Relaxed structures: TiPd2Au4

In TiPd2Au4, every Au atom was replaced by Cu or Ag. Each began in the structure of TiPd2Au4, and the atoms and the lattice relaxed within its symmetry.

TiPd2Au4 (C2/m), relaxed in PBEsol (VASP):
{"group": "C2/m", "cell": {"a": 9.048, "b": 3.912, "c": 6.346, "beta": 97.57}, "sites": [["Au", "4i", 0.1424, 0, 0.4235], ["Au", "4i", 0.2133, 0.5, 0.1371], ["Pd", "4i", 0.0661, 0.5, 0.7211], ["Ti", "2a", 0, 0, 0]]}

TiPd2Au4 (C2/m), relaxed in BEEF-vdW (VASP):
{"group": "C2/m", "cell": {"a": 9.347, "b": 3.975, "c": 6.541, "beta": 97.55}, "sites": [["Au", "4i", 0.1421, 0, 0.4236], ["Au", "4i", 0.2138, 0.5, 0.137], ["Pd", "4i", 0.0644, 0.5, 0.725], ["Ti", "2a", 0, 0, 0]]}

TiPd2Cu4 (C2/m), relaxed in PBEsol (VASP):
{"group": "C2/m", "cell": {"a": 8.608, "b": 3.545, "c": 5.949, "beta": 97.14}, "sites": [["Cu", "4i", 0.1534, 0, 0.4225], ["Cu", "4i", 0.2173, 0.5, 0.1417], ["Pd", "4i", 0.0671, 0.5, 0.7153], ["Ti", "2a", 0, 0, 0]]}

TiPd2Cu4 (C2/m), relaxed in BEEF-vdW (VASP):
{"group": "C2/m", "cell": {"a": 8.882, "b": 3.586, "c": 6.123, "beta": 97.07}, "sites": [["Cu", "4i", 0.1545, 0, 0.4202], ["Cu", "4i", 0.2175, 0.5, 0.1401], ["Pd", "4i", 0.0657, 0.5, 0.7162], ["Ti", "2a", 0, 0, 0]]}

TiPd2Ag4 (C2/m), relaxed in PBEsol (VASP):
{"group": "C2/m", "cell": {"a": 9.307, "b": 3.778, "c": 6.314, "beta": 96.41}, "sites": [["Ag", "4i", 0.1444, 0, 0.4298], ["Ag", "4i", 0.2179, 0.5, 0.1417], ["Pd", "4i", 0.0612, 0.5, 0.727], ["Ti", "2a", 0, 0, 0]]}

TiPd2Ag4 (C2/m), relaxed in BEEF-vdW (VASP):
{"group": "C2/m", "cell": {"a": 9.78, "b": 3.753, "c": 6.635, "beta": 96.37}, "sites": [["Ag", "4i", 0.1425, 0, 0.4335], ["Ag", "4i", 0.2187, 0.5, 0.1436], ["Pd", "4i", 0.0591, 0.5, 0.7357], ["Ti", "2a", 0, 0, 0]]}

TiPd2Cu4 (C2/m), held on the lattice of TiPd2Au4, relaxed in r2SCAN (VASP):
{"group": "C2/m", "cell": {"a": 9.181, "b": 3.923, "c": 6.428, "beta": 97.59}, "sites": [["Cu", "4i", 0.1649, 0, 0.405], ["Cu", "4i", 0.2197, 0.5, 0.1361], ["Pd", "4i", 0.0573, 0.5, 0.7285], ["Ti", "2a", 0, 0, 0]]}

TiPd2Cu4 (C2/m), held on the lattice of TiPd2Au4, relaxed in PBEsol (VASP):
{"group": "C2/m", "cell": {"a": 9.047, "b": 3.912, "c": 6.346, "beta": 97.57}, "sites": [["Cu", "4i", 0.1561, 0, 0.4174], ["Cu", "4i", 0.2182, 0.5, 0.1395], ["Pd", "4i", 0.062, 0.5, 0.7249], ["Ti", "2a", 0, 0, 0]]}

TiPd2Cu4 (C2/m), held on the lattice of TiPd2Au4, relaxed in BEEF-vdW (VASP):
{"group": "C2/m", "cell": {"a": 9.346, "b": 3.975, "c": 6.54, "beta": 97.55}, "sites": [["Cu", "4i", 0.1582, 0, 0.4097], ["Cu", "4i", 0.2185, 0.5, 0.1353], ["Pd", "4i", 0.0587, 0.5, 0.7299], ["Ti", "2a", 0, 0, 0]]}
